Relaxed structures: P-3m1 CaMg2N2(10-11) on Cmc21 BaMgF4(010)

2 cells of CaMg2N2(10-11) on 2 of BaMgF4(010), with [2-1-1-3] along [10-1]; the film is strained by +3.8% and −4.3% in the plane and +0.4% along its normal. The learned potential PET-MAD placed the film on the substrate, for up to three pairs of terminations. DFT then relaxed up to 6 Å on each side of the interface, with the rest of the substrate held and the rest of the film rigid, and the same atoms of each slab alone.

The interface (12 Ba, 14 Ca, 48 F, 40 Mg and 28 N atoms), relaxed in r2SCAN+rVV10:
142
Lattice="4.1085 5.7646 0 -4.1085 5.7646 0 0 0 53.76" pbc="T T F"
F -2.054 4.315 7.132
F 2.054 4.315 7.132
F -2.054 7.196 7.507
F 2.054 7.196 7.507
Ba -0.003 2.891 7.996
Ba -0.003 8.656 7.996
Mg -2.054 5.606 8.572
Mg 2.055 5.606 8.572
F 0 5.572 8.743
F 0 11.337 8.743
F -2.055 3.886 9.653
F 2.054 3.886 9.653
F -2.054 6.726 10.205
F 2.054 6.726 10.205
F 0.001 2.664 11.034
F 0.001 8.429 11.034
Mg -2.053 8.455 11.176
Mg 2.055 8.455 11.176
Ba 0 5.752 12.004
Ba 0 11.516 12.004
F -2.054 4.199 12.363
F 2.054 4.199 12.363
F -2.054 7.279 12.731
F 2.054 7.279 12.731
F 0 4.397 14.253
F 0 10.162 14.253
F 0 1.317 14.621
F 0 7.081 14.621
Ba -2.054 8.634 14.98
Ba 2.054 8.634 14.98
Mg 0 5.569 15.806
Mg 0 11.334 15.806
F -2.054 5.54 15.93
F 2.054 5.54 15.93
F 0 3.819 16.736
F 0 9.584 16.736
F 0 0.937 17.371
F 0 6.702 17.371
F -2.054 8.422 18.176
F 2.054 8.422 18.176
Mg 0 2.687 18.3
Mg 0 8.452 18.3
Ba -2.054 5.752 19.127
Ba 2.054 5.752 19.127
F 0 4.199 19.485
F 0 9.963 19.485
F 0 1.515 19.854
F 0 7.279 19.854
F -2.054 4.397 21.375
F 2.054 4.397 21.375
F -2.054 7.081 21.744
F 2.054 7.081 21.744
Ba 0.006 2.884 22.071
Ba -0.003 8.602 22.119
Mg -2.103 5.575 22.926
Mg 2.097 5.584 22.946
F -0.009 11.198 22.963
F 0.003 5.652 23.052
F -1.86 3.848 23.918
F 1.848 3.898 23.999
F -2.232 6.788 24.417
F 2.204 6.748 24.525
F -0.018 8.389 24.981
Mg -1.934 8.407 25.501
Mg 1.911 8.478 25.487
F 0.004 2.725 25.742
Ba 0.015 5.431 25.88
Ba 0.006 0.243 26.641
F -2.21 4.296 26.573
F 2.256 4.187 26.712
F -1.725 7.041 26.878
F 1.516 7.29 26.973
Mg 0.483 7.509 28.73
Mg 2.349 4.396 28.766
N 0.629 5.389 29.304
Ca -1.782 5.58 29.44
N 3.971 5.707 29.457
N -1.336 8.287 29.453
Ca 0.193 2.658 29.579
N 1.972 8.588 29.866
Mg 2.239 6.554 30.354
Mg 0.186 9.496 30.39
Mg 0.353 5.032 31.405
Mg -1.657 7.92 31.437
N 0.649 2.992 32.069
N -1.41 5.897 32.075
Ca -1.79 3.171 32.255
Ca -3.824 6.062 32.312
N 1.943 6.212 32.431
N -0.107 9.158 32.486
Mg 2.204 4.221 33.103
Mg 0.169 7.105 33.098
Mg 0.387 2.649 34.157
Mg -1.667 5.531 34.157
N -1.387 3.517 34.816
N -3.442 6.399 34.816
Ca 2.329 6.582 34.993
Ca 0.275 9.464 34.993
N 1.937 3.88 35.173
N -0.118 6.762 35.173
Mg 0.162 4.747 35.832
Mg -1.892 7.63 35.832
Mg -1.684 3.211 36.891
Mg -3.738 6.093 36.891
N 2.705 6.961 37.55
N 0.65 9.844 37.55
Ca 2.313 4.262 37.727
Ca 0.258 7.145 37.727
N -0.134 4.442 37.907
N -2.188 7.324 37.907
Mg 0.146 2.428 38.566
Mg -1.908 5.31 38.566
Mg 2.408 6.656 39.625
Mg 0.354 9.538 39.625
N 2.688 4.641 40.285
N 0.634 7.524 40.285
Ca 0.242 4.825 40.461
Ca -1.812 7.707 40.461
N -0.151 2.122 40.641
N -2.205 5.005 40.641
Mg -1.925 2.99 41.3
Mg -3.979 5.872 41.3
Mg 2.412 4.303 42.351
Mg 0.358 7.186 42.351
N 0.634 5.17 42.971
N -1.42 8.053 42.971
Ca 0.229 2.443 43.176
Ca -1.825 5.326 43.176
N 1.906 8.406 43.384
N -0.149 11.288 43.384
Mg 2.19 6.387 44.057
Mg 0.136 9.27 44.057
Mg 0.337 4.777 45.005
Mg -1.718 7.66 45.005
N 0.614 2.78 45.663
N -1.441 5.663 45.663
Ca -1.771 3.076 46.017
Ca -3.825 5.958 46.017
N 1.887 5.931 46.105
N -0.167 8.813 46.105
Mg 2.16 3.925 46.644
Mg 0.106 6.807 46.644

The strained slab of P-3m1 CaMg2N2(10-11) alone (14 Ca, 28 Mg and 28 N atoms), relaxed in r2SCAN+rVV10:
70
Lattice="4.1085 5.7646 0 -4.1085 5.7646 0 0 0 32" pbc="T T F"
Mg 2.464 4.553 7.096
Mg 0.409 7.436 7.096
N 0.686 5.434 7.626
N -1.368 8.316 7.626
Ca 0.236 2.499 7.718
Ca -1.818 5.382 7.718
N 4.011 5.703 8.068
N 1.957 8.585 8.068
Mg 2.229 6.582 8.72
Mg 0.175 9.464 8.72
Mg 0.379 4.963 9.67
Mg -1.675 7.846 9.67
N 0.659 2.939 10.332
N -1.396 5.822 10.332
Ca -1.77 3.149 10.552
Ca -3.824 6.032 10.552
N 1.939 6.181 10.75
N -0.115 9.063 10.75
Mg 2.216 4.165 11.374
Mg 0.161 7.047 11.374
Mg 0.388 2.598 12.428
Mg -1.666 5.481 12.428
N -1.387 3.466 13.088
N -3.441 6.348 13.088
Ca 2.33 6.532 13.264
Ca 0.276 9.414 13.264
N 1.937 3.829 13.445
N -0.117 6.712 13.445
Mg 0.163 4.697 14.104
Mg -1.891 7.58 14.104
Mg -1.683 3.161 15.162
Mg -3.737 6.043 15.162
N 2.705 6.911 15.822
N 0.651 9.793 15.822
Ca 2.313 4.212 15.998
Ca 0.259 7.094 15.998
N -0.134 4.392 16.179
N -2.188 7.274 16.179
Mg 0.146 2.377 16.838
Mg -1.908 5.26 16.838
Mg 2.409 6.606 17.896
Mg 0.355 9.488 17.896
N 2.689 4.591 18.556
N 0.634 7.473 18.556
Ca 0.242 4.774 18.732
Ca -1.812 7.657 18.732
N -0.15 2.072 18.913
N -2.204 4.954 18.913
Mg -1.925 2.94 19.572
Mg -3.979 5.822 19.572
Mg 2.413 4.253 20.622
Mg 0.358 7.135 20.622
N 0.635 5.12 21.243
N -1.42 8.002 21.243
Ca 0.229 2.393 21.448
Ca -1.825 5.275 21.448
N 1.906 8.355 21.656
N -0.148 11.238 21.656
Mg 2.191 6.337 22.328
Mg 0.137 9.219 22.328
Mg 0.337 4.727 23.276
Mg -1.717 7.609 23.276
N 0.614 2.73 23.935
N -1.44 5.612 23.935
Ca -1.77 3.025 24.288
Ca -3.824 5.908 24.288
N 1.888 5.88 24.376
N -0.166 8.763 24.376
Mg 2.161 3.875 24.915
Mg 0.106 6.757 24.915
